Relaxed structures from a DFT study of Ti on Si's site at the 30° Shockley partial in Si (Fd-3m)

They can include metastable forms and reference structures, such as a clean host or a free molecule. Learned potentials proposed many of the starting structures, and made any amorphous part.

The defect in the dipole's cell (Si575Ti, charge -1, net moment 1 μB), relaxed in r2SCAN:
576
Lattice="20.5541 -18.8822 0.9265 19.5229 18.8822 -0.7957 0 0 15.3992" pbc="T T T"
Si 11.991 9.028 -0.318
Si 27.571 9.814 -0.267
Si 16.5 5.888 -0.152
Si 25.386 6.665 -0.168
Si 25.364 9.014 -0.183
Si 14.226 9.825 -0.214
Si 14.243 12.198 -0.21
Si 16.554 3.532 -0.082
Si 23.233 3.525 -0.06
Si 23.175 5.878 -0.12
Si 18.725 6.668 -0.123
Si 18.705 9.025 -0.144
Si 20.929 9.805 -0.137
Si 20.936 12.162 -0.114
Si 23.157 12.947 -0.136
Si 16.489 12.964 -0.133
Si 16.539 15.325 -0.074
Si 23.192 15.303 -0.074
Si 21.024 2.739 -0.039
Si 18.785 16.109 -0.036
Si 12.383 -0.413 0.144
Si 18.925 -0.398 0.086
Si 14.555 0.388 0.074
Si 21.132 0.385 0.069
Si 19.055 -2.751 0.187
Si 12.425 -2.781 0.268
Si 25.753 -2.756 0.274
Si 28.088 -6.671 0.415
Si 10.289 -6.038 0.435
Si 10.286 -3.729 0.436
Si 30.324 -5.853 0.519
Si 30.327 -3.47 0.467
Si 8.05 -6.734 0.552
Si 5.877 -2.776 0.667
Si 32.588 -2.7 0.802
Si 5.954 -0.395 0.841
Si 3.791 0.407 0.925
Si 39.506 -0.402 1.028
Si 37.298 0.399 1.051
Si 32.782 -0.344 1.192
Si 4.065 2.761 1.155
Si 6.334 3.526 1.242
Si 6.379 5.89 1.32
Si 33.109 3.612 1.419
Si 33.132 5.949 1.476
Si 8.628 6.643 1.521
Si 28.688 6.745 1.639
Si 28.682 9.075 1.648
Si 10.878 9.833 1.585
Si 9.187 -0.626 1.717
Si 10.954 2.692 1.682
Si 30.9 2.888 1.685
Si 13.137 5.878 1.682
Si 15.354 9.034 1.723
Si 13.178 3.515 1.766
Si 26.545 3.544 1.811
Si 19.843 5.881 1.812
Si 26.501 5.899 1.753
Si 15.367 6.671 1.755
Si 22.061 6.663 1.804
Si 22.037 9.016 1.786
Si 17.587 9.812 1.775
Si 24.254 9.797 1.751
Si 24.252 12.147 1.772
Si 17.601 12.173 1.793
Si 19.832 12.954 1.817
Si 17.683 2.744 1.868
Si 24.347 2.744 1.873
Si 19.9 3.526 1.875
Si 19.881 15.311 1.88
Si 22.109 16.104 1.872
Si 15.604 -0.4 2.047
Si 22.257 -0.402 2.002
Si 28.808 -0.383 1.984
Si 11.249 0.365 2.041
Si 17.81 0.392 2.01
Si 24.453 0.39 1.979
Si 17.955 -16.121 2.078
Si 20.183 -15.325 2.067
Si 20.237 -12.967 2.145
Si 20.179 -3.538 2.123
Si 15.73 -2.753 2.134
Si 22.396 -2.756 2.133
Si 15.821 -12.158 2.198
Si 22.468 -12.183 2.166
Si 15.823 -9.809 2.228
Si 22.487 -9.823 2.199
Si 18.039 -9.027 2.193
Si 24.719 -9.045 2.249
Si 18.017 -6.674 2.183
Si 24.709 -6.683 2.231
Si 13.573 -5.904 2.245
Si 20.234 -5.892 2.177
Si 13.531 -3.551 2.196
Si 26.901 -3.533 2.236
Si 26.94 -5.896 2.311
Si 9.17 -2.886 2.327
Si 29.124 -2.711 2.316
Si 30.873 0.617 2.256
Si 29.202 -9.858 2.407
Si 11.388 -9.061 2.351
Si 11.377 -6.724 2.373
Si 31.451 -6.67 2.47
Si 6.942 -5.96 2.497
Si 6.961 -3.621 2.542
Si 33.696 -5.901 2.644
Si 33.738 -3.536 2.703
Si 7.254 0.361 2.694
Si 36.006 -2.771 2.794
Si 2.712 -0.408 2.835
Si 0.52 0.398 2.868
Si 36.275 -0.413 2.993
Si 34.108 0.391 3.041
Si 7.479 2.702 3.15
Si 34.197 2.766 3.288
Si 32.028 6.719 3.422
Si 9.75 3.429 3.538
Si 9.755 5.82 3.48
Si 11.994 9.023 3.535
Si 29.792 3.721 3.578
Si 29.787 6.03 3.559
Si 11.99 6.644 3.582
Si 14.232 9.81 3.64
Si 27.575 9.825 3.596
Si 14.323 2.736 3.733
Si 27.654 2.768 3.736
Si 16.495 5.888 3.7
Si 23.179 5.884 3.732
Si 18.722 6.667 3.729
Si 25.388 6.678 3.683
Si 18.704 9.025 3.706
Si 25.365 9.027 3.67
Si 20.929 9.808 3.714
Si 14.254 12.176 3.652
Si 20.94 12.166 3.735
Si 23.164 12.949 3.713
Si 16.495 12.952 3.724
Si 21.026 2.743 3.813
Si 16.548 3.528 3.773
Si 23.233 3.531 3.793
Si 16.55 15.311 3.79
Si 23.21 15.307 3.772
Si 18.79 16.104 3.821
Si 18.952 -0.396 3.933
Si 25.522 -0.401 3.94
Si 21.151 0.39 3.92
Si 27.694 0.4 3.885
Si 21.276 -16.118 3.981
Si 16.881 -15.315 4.029
Si 23.518 -15.325 4.014
Si 19.059 -2.75 4.037
Si 14.447 0.386 3.956
Si 16.918 -12.959 4.103
Si 23.577 -12.966 4.092
Si 19.137 -12.174 4.079
Si 19.147 -9.817 4.113
Si 21.371 -9.035 4.121
Si 21.352 -6.679 4.11
Si 16.905 -5.892 4.11
Si 23.578 -5.9 4.14
Si 16.852 -3.54 4.059
Si 23.527 -3.544 4.079
Si 12.419 -2.774 4.127
Si 25.746 -2.748 4.123
Si 12.232 -0.428 4.051
Si 25.819 -12.191 4.162
Si 12.51 -9.832 4.245
Si 25.845 -9.824 4.187
Si 14.715 -9.028 4.164
Si 14.695 -6.68 4.158
Si 28.086 -9.044 4.304
Si 28.093 -6.664 4.26
Si 10.245 -5.912 4.294
Si 10.227 -3.552 4.301
Si 30.342 -3.454 4.297
Si 8.042 -6.716 4.412
Si 30.331 -5.843 4.355
Si 5.915 -2.797 4.511
Si 32.632 -2.739 4.629
Si 6.125 -0.434 4.631
Si 3.914 0.388 4.732
Si 30.936 0.612 4.722
Si 32.999 -0.405 4.945
Si 39.515 -0.409 4.918
Si 37.334 0.397 4.958
Si 4.082 2.752 4.996
Si 6.346 3.515 5.075
Si 33.139 3.612 5.242
Si 6.386 5.884 5.161
Si 33.143 5.95 5.318
Si 30.941 2.862 5.399
Si 8.633 6.642 5.365
Si 10.875 9.84 5.432
Si 10.925 2.678 5.548
Si 13.128 5.867 5.537
Si 28.695 6.73 5.516
Si 28.687 9.065 5.511
Si 13.162 3.5 5.621
Si 26.5 5.902 5.604
Si 15.361 6.664 5.61
Si 15.352 9.028 5.582
Si 22.035 9.017 5.638
Si 17.587 9.807 5.629
Si 24.252 9.796 5.606
Si 24.246 12.145 5.63
Si 28.997 -0.353 5.73
Si 17.689 2.747 5.717
Si 24.347 2.745 5.726
Si 19.907 3.529 5.728
Si 26.542 3.55 5.655
Si 19.845 5.883 5.663
Si 22.063 6.664 5.656
Si 17.605 12.167 5.65
Si 19.836 12.952 5.669
Si 19.888 15.31 5.733
Si 22.118 16.105 5.718
Si 17.832 0.395 5.84
Si 17.964 -16.117 5.933
Si 20.188 -15.318 5.921
Si 15.636 -0.4 5.857
Si 22.25 -0.402 5.872
Si 24.445 0.391 5.858
Si 20.24 -12.961 5.997
Si 15.829 -12.154 6.043
Si 22.469 -12.175 6.018
Si 22.49 -9.815 6.049
Si 18.041 -9.025 6.044
Si 18.017 -6.673 6.037
Si 20.234 -5.891 6.029
Si 13.537 -3.555 6.045
Si 20.179 -3.537 5.975
Si 15.735 -2.754 5.977
Si 22.395 -2.755 5.985
Si 11.093 0.347 5.991
Si 15.826 -9.806 6.078
Si 24.724 -9.035 6.1
Si 24.719 -6.672 6.079
Si 13.578 -5.908 6.087
Si 26.923 -3.511 6.077
Si 11.389 -9.065 6.174
Si 11.38 -6.729 6.173
Si 26.954 -5.88 6.156
Si 29.159 -2.689 6.151
Si 29.203 -9.857 6.254
Si 31.446 -6.659 6.319
Si 9.143 -2.874 6.306
Si 6.934 -5.96 6.362
Si 6.941 -3.622 6.427
Si 33.698 -5.913 6.497
Si 33.745 -3.552 6.559
Si 36.005 -2.772 6.649
Si 2.772 -0.406 6.648
Si 7.087 0.391 6.647
Si 0.578 0.397 6.705
Si 36.227 -0.409 6.865
Si 34.051 0.418 6.897
Si 9.141 -0.621 6.96
Si 7.448 2.72 7.021
Si 34.185 2.775 7.137
Si 9.746 5.828 7.333
Si 32.035 6.718 7.266
Si 9.733 3.439 7.394
Si 29.855 3.563 7.4
Si 29.834 5.916 7.391
Si 11.985 6.649 7.432
Si 11.991 9.03 7.385
Si 27.572 9.814 7.448
Si 25.389 6.666 7.538
Si 25.364 9.016 7.522
Si 14.229 9.817 7.496
Si 14.249 12.187 7.516
Si 14.334 2.735 7.579
Si 27.67 2.772 7.57
Si 16.553 3.534 7.621
Si 23.243 3.528 7.649
Si 16.499 5.89 7.551
Si 23.178 5.881 7.585
Si 18.725 6.669 7.58
Si 18.703 9.026 7.56
Si 20.928 9.807 7.566
Si 20.934 12.164 7.591
Si 23.155 12.948 7.567
Si 16.494 12.956 7.576
Si 16.549 15.315 7.648
Si 23.189 15.305 7.63
Si 27.854 0.431 7.671
Si 21.032 2.74 7.668
Si 18.793 16.107 7.673
Si 21.288 -16.117 7.829
Si 12.381 -0.413 7.845
Si 18.929 -0.396 7.796
Si 25.644 -0.393 7.752
Si 14.553 0.388 7.776
Si 21.138 0.386 7.784
Si 16.878 -15.316 7.88
Si 23.529 -15.326 7.856
Si 23.583 -12.966 7.937
Si 19.137 -12.173 7.931
Si 16.847 -3.537 7.911
Si 23.54 -3.535 7.925
Si 19.056 -2.75 7.889
Si 16.917 -12.959 7.953
Si 25.825 -12.196 8.006
Si 19.15 -9.816 7.964
Si 25.848 -9.826 8.034
Si 14.711 -9.032 8.014
Si 21.374 -9.032 7.971
Si 14.686 -6.682 8.01
Si 21.36 -6.674 7.958
Si 16.898 -5.891 7.961
Si 23.587 -5.893 7.989
Si 12.424 -2.78 7.969
Si 25.766 -2.744 7.967
Si 12.497 -9.818 8.093
Si 28.094 -6.662 8.108
Si 10.288 -6.036 8.136
Si 10.284 -3.727 8.137
Si 28.087 -9.043 8.152
Si 30.328 -5.834 8.209
Si 30.336 -3.44 8.15
Si 8.05 -6.734 8.261
Si 5.874 -2.774 8.371
Si 32.628 -2.757 8.479
Si 5.948 -0.393 8.546
Si 3.782 0.407 8.633
Si 33.01 -0.435 8.796
Si 39.542 -0.406 8.754
Si 37.35 0.395 8.802
Si 4.063 2.762 8.858
Si 6.332 3.527 8.942
Si 6.378 5.892 9.02
Si 33.141 3.594 9.111
Si 33.143 5.936 9.163
Si 8.627 6.646 9.22
Si 30.951 2.818 9.326
Si 28.717 6.692 9.332
Si 28.697 9.038 9.347
Si 10.874 9.843 9.282
Si 9.184 -0.624 9.416
Si 10.951 2.692 9.382
Si 13.136 5.879 9.383
Si 15.352 9.035 9.434
Si 31.056 0.504 9.526
Si 13.175 3.516 9.465
Si 26.582 3.535 9.513
Si 19.844 5.881 9.514
Si 26.516 5.889 9.454
Si 15.366 6.672 9.459
Si 22.062 6.663 9.507
Si 22.037 9.016 9.488
Si 17.585 9.813 9.481
Si 24.253 9.796 9.454
Si 24.252 12.146 9.474
Si 17.599 12.173 9.506
Si 19.83 12.955 9.523
Si 28.909 -0.387 9.644
Si 17.684 2.744 9.568
Si 24.377 2.742 9.578
Si 19.902 3.527 9.577
Si 19.879 15.312 9.592
Si 22.107 16.106 9.578
Si 15.602 -0.401 9.748
Si 22.301 -0.4 9.703
Si 11.246 0.366 9.741
Si 17.808 0.392 9.713
Si 24.518 0.391 9.674
Si 17.963 -16.118 9.784
Si 20.189 -15.322 9.769
Si 20.242 -12.964 9.846
Si 20.188 -3.534 9.822
Si 15.729 -2.755 9.834
Si 22.409 -2.754 9.832
Si 15.828 -12.16 9.895
Si 22.471 -12.18 9.865
Si 15.825 -9.811 9.926
Si 22.49 -9.82 9.898
Si 18.041 -9.026 9.892
Si 24.723 -9.041 9.948
Si 18.021 -6.673 9.883
Si 24.716 -6.678 9.928
Si 13.573 -5.907 9.944
Si 20.239 -5.889 9.876
Si 13.531 -3.554 9.895
Si 26.917 -3.529 9.926
Si 11.39 -9.066 10.047
Si 26.948 -5.893 10.008
Si 9.169 -2.884 10.028
Si 29.145 -2.716 10.028
Si 29.201 -9.853 10.106
Si 11.377 -6.728 10.071
Si 31.444 -6.655 10.173
Si 6.941 -5.958 10.201
Si 6.96 -3.619 10.245
Si 33.688 -5.884 10.358
Si 33.716 -3.515 10.441
Si 7.253 0.364 10.395
Si 35.993 -2.762 10.501
Si 2.709 -0.407 10.552
Si 0.517 0.397 10.6
Si 36.246 -0.405 10.716
Si 34.058 0.37 10.796
Si 7.478 2.704 10.85
Si 34.195 2.75 10.995
Si 32.047 6.705 11.115
Si 9.749 3.431 11.238
Si 9.754 5.823 11.179
Si 11.99 9.03 11.235
Si 29.872 3.636 11.306
Si 29.823 5.968 11.259
Si 11.988 6.649 11.28
Si 14.225 9.822 11.346
Si 27.583 9.807 11.288
Si 14.321 2.735 11.431
Si 16.494 5.885 11.4
Si 23.185 5.88 11.429
Si 18.721 6.666 11.429
Si 25.397 6.668 11.382
Si 18.703 9.024 11.408
Si 25.37 9.019 11.368
Si 20.928 9.807 11.414
Si 14.241 12.194 11.365
Si 20.941 12.165 11.437
Si 23.165 12.949 11.413
Si 16.484 12.964 11.43
Si 21.034 2.741 11.509
Si 27.686 2.751 11.454
Si 16.546 3.527 11.471
Si 23.244 3.526 11.489
Si 16.53 15.325 11.5
Si 23.211 15.307 11.474
Si 18.774 16.107 11.527
Si 18.962 -0.397 11.627
Si 25.581 -0.427 11.646
Si 21.168 0.388 11.612
Si 27.768 0.374 11.622
Si 21.272 -16.118 11.688
Si 16.875 -15.316 11.732
Si 23.515 -15.325 11.717
Si 19.062 -2.751 11.735
Si 12.23 -0.43 11.749
Si 14.444 0.385 11.654
Si 16.918 -12.959 11.804
Si 23.575 -12.966 11.794
Si 19.137 -12.173 11.779
Si 19.149 -9.815 11.813
Si 21.373 -9.034 11.82
Si 21.357 -6.676 11.809
Si 16.905 -5.894 11.808
Si 23.585 -5.899 11.84
Si 16.853 -3.541 11.757
Si 23.538 -3.542 11.779
Si 12.418 -2.776 11.825
Si 25.773 -2.773 11.832
Ti 30.258 0.976 11.841
Si 25.817 -12.192 11.862
Si 12.508 -9.842 11.94
Si 25.843 -9.826 11.887
Si 14.715 -9.034 11.862
Si 14.694 -6.684 11.856
Si 28.082 -9.045 12.005
Si 28.088 -6.668 11.962
Si 10.246 -5.916 11.992
Si 10.227 -3.555 11.999
Si 30.333 -3.458 12.017
Si 8.047 -6.728 12.107
Si 30.318 -5.842 12.061
Si 5.916 -2.794 12.211
Si 32.564 -2.611 12.314
Si 6.129 -0.432 12.333
Si 3.92 0.389 12.437
Si 32.536 -0.198 12.513
Si 39.47 -0.406 12.64
Si 37.272 0.396 12.694
Si 4.082 2.753 12.697
Si 6.346 3.517 12.776
Si 33.142 3.639 12.948
Si 6.386 5.885 12.861
Si 33.153 5.965 13.024
Si 8.632 6.644 13.066
Si 10.874 9.843 13.133
Si 10.925 2.679 13.246
Si 13.127 5.868 13.235
Si 28.706 6.698 13.211
Si 28.694 9.041 13.198
Si 30.991 2.842 13.269
Si 13.161 3.501 13.319
Si 26.506 5.887 13.302
Si 15.36 6.664 13.308
Si 15.351 9.028 13.279
Si 22.037 9.014 13.334
Si 17.585 9.809 13.327
Si 24.253 9.794 13.301
Si 24.249 12.143 13.326
Si 17.603 12.169 13.347
Si 17.688 2.744 13.412
Si 24.356 2.74 13.422
Si 19.905 3.526 13.421
Si 26.557 3.533 13.369
Si 19.846 5.881 13.359
Si 22.063 6.661 13.351
Si 19.835 12.953 13.368
Si 19.886 15.311 13.43
Si 22.116 16.105 13.416
Si 17.833 0.392 13.531
Si 17.945 -16.119 13.641
Si 20.175 -15.322 13.625
Si 15.636 -0.402 13.552
Si 22.265 -0.405 13.56
Si 29.131 -0.35 13.633
Si 24.468 0.387 13.554
Si 20.233 -12.964 13.699
Si 22.463 -12.178 13.719
Si 15.835 -12.143 13.744
Si 22.487 -9.819 13.75
Si 18.045 -9.021 13.743
Si 18.02 -6.67 13.736
Si 20.237 -5.89 13.727
Si 13.537 -3.558 13.743
Si 20.183 -3.536 13.673
Si 15.735 -2.756 13.674
Si 22.401 -2.757 13.683
Si 11.095 0.347 13.69
Si 15.83 -9.799 13.779
Si 24.72 -9.041 13.8
Si 24.716 -6.678 13.782
Si 13.578 -5.911 13.785
Si 26.928 -3.527 13.796
Si 11.39 -9.073 13.872
Si 11.38 -6.735 13.871
Si 26.949 -5.891 13.862
Si 29.157 -2.704 13.888
Si 29.202 -9.856 13.955
Si 31.438 -6.658 14.019
Si 9.145 -2.875 14.005
Si 6.936 -5.962 14.053
Si 6.944 -3.624 14.122
Si 33.67 -5.856 14.192
Si 33.688 -3.472 14.241
Si 35.96 -2.744 14.347
Si 2.769 -0.407 14.346
Si 7.095 0.392 14.346
Si 0.573 0.396 14.401
Si 36.03 -0.371 14.558
Si 33.771 0.432 14.552
Si 9.145 -0.622 14.66
Si 7.451 2.721 14.72
Si 34.142 2.768 14.851
Si 9.748 5.828 15.033
Si 32.029 6.722 14.972
Si 9.736 3.44 15.094
Si 29.827 3.608 15.147
Si 29.817 5.947 15.127
Si 11.986 6.649 15.131
Si 14.334 2.735 15.277
Si 27.659 2.753 15.294
Si 27.786 0.397 15.396
Si 21.285 -16.119 15.527
Si 25.594 -0.406 15.483
Si 16.848 -15.326 15.585
Si 23.526 -15.328 15.556
Si 23.58 -12.968 15.637
Si 19.127 -12.179 15.632
Si 16.846 -3.537 15.609
Si 23.531 -3.543 15.628
Si 16.904 -12.966 15.656
Si 25.823 -12.199 15.707
Si 19.145 -9.821 15.664
Si 25.845 -9.83 15.735
Si 14.71 -9.03 15.714
Si 21.369 -9.037 15.672
Si 14.686 -6.681 15.71
Si 21.355 -6.68 15.659
Si 16.897 -5.89 15.66
Si 23.58 -5.901 15.69
Si 12.496 -9.816 15.796
Si 28.084 -9.049 15.855
